Relaxed crystal structures

NbOI3 (C2), relaxed in r2SCAN+D4:
{"group": "C2", "cell": {"a": 14.836, "b": 3.948, "c": 12.764, "beta": 120.38}, "sites": [["Nb", "4c", 0.1235, 0, 0.1957], ["O", "4c", 0.1177, 0.5466, 0.1866], ["I", "4c", 0.1024, 0.0607, 0.9556], ["I", "4c", 0.1071, 0.053, 0.3935], ["I", "4c", 0.1703, 0.5539, 0.711]]}

Hg2OCl (P-1), relaxed in r2SCAN+D4:
{"group": "P-1", "cell": {"a": 3.824, "b": 5.759, "c": 9.116, "alpha": 73, "beta": 97.18, "gamma": 93.59}, "sites": [["Hg", "2i", 0.0333, 0.9326, 0.1465], ["Hg", "1f", 0.5, 0, 0.5], ["Hg", "1g", 0, 0.5, 0.5], ["O", "2i", 0.0564, 0.8697, 0.3888], ["Cl", "2i", 0.5426, 0.5281, 0.7484]]}

Hg5O4I2 (C2/m), relaxed in r2SCAN+D4:
{"group": "C2/m", "cell": {"a": 6.561, "b": 13.121, "c": 6.506, "beta": 97.84}, "sites": [["Hg", "2a", 0, 0, 0], ["Hg", "4g", 0, 0.2946, 0], ["Hg", "4h", 0, 0.2933, 0.5], ["O", "8j", 0.1832, 0.2984, 0.7722], ["I", "4i", 0.244, 0, 0.7173]]}

Hg5O4Cl2 (C2/m), relaxed in r2SCAN+D4:
{"group": "C2/m", "cell": {"a": 6.195, "b": 11.353, "c": 6.697, "beta": 109.94}, "sites": [["Hg", "2a", 0, 0, 0], ["Hg", "4g", 0, 0.3218, 0], ["Hg", "4h", 0, 0.3366, 0.5], ["O", "8j", 0.1999, 0.3368, 0.8052], ["Cl", "4i", 0.1741, 0, 0.7313]]}

Hg3O2Cl (P-1), relaxed in r2SCAN+D4:
{"group": "P-1", "cell": {"a": 3.769, "b": 5.879, "c": 11.785, "alpha": 81.54, "beta": 86.86, "gamma": 95.88}, "sites": [["Hg", "2i", 0.9808, 0.9345, 0.1084], ["Hg", "2i", 0.3118, 0.1103, 0.3705], ["Hg", "2i", 0.804, 0.6009, 0.3747], ["O", "2i", 0.9155, 0.9376, 0.2931], ["O", "2i", 0.679, 0.2734, 0.4616], ["Cl", "2i", 0.3671, 0.5438, 0.1789]]}
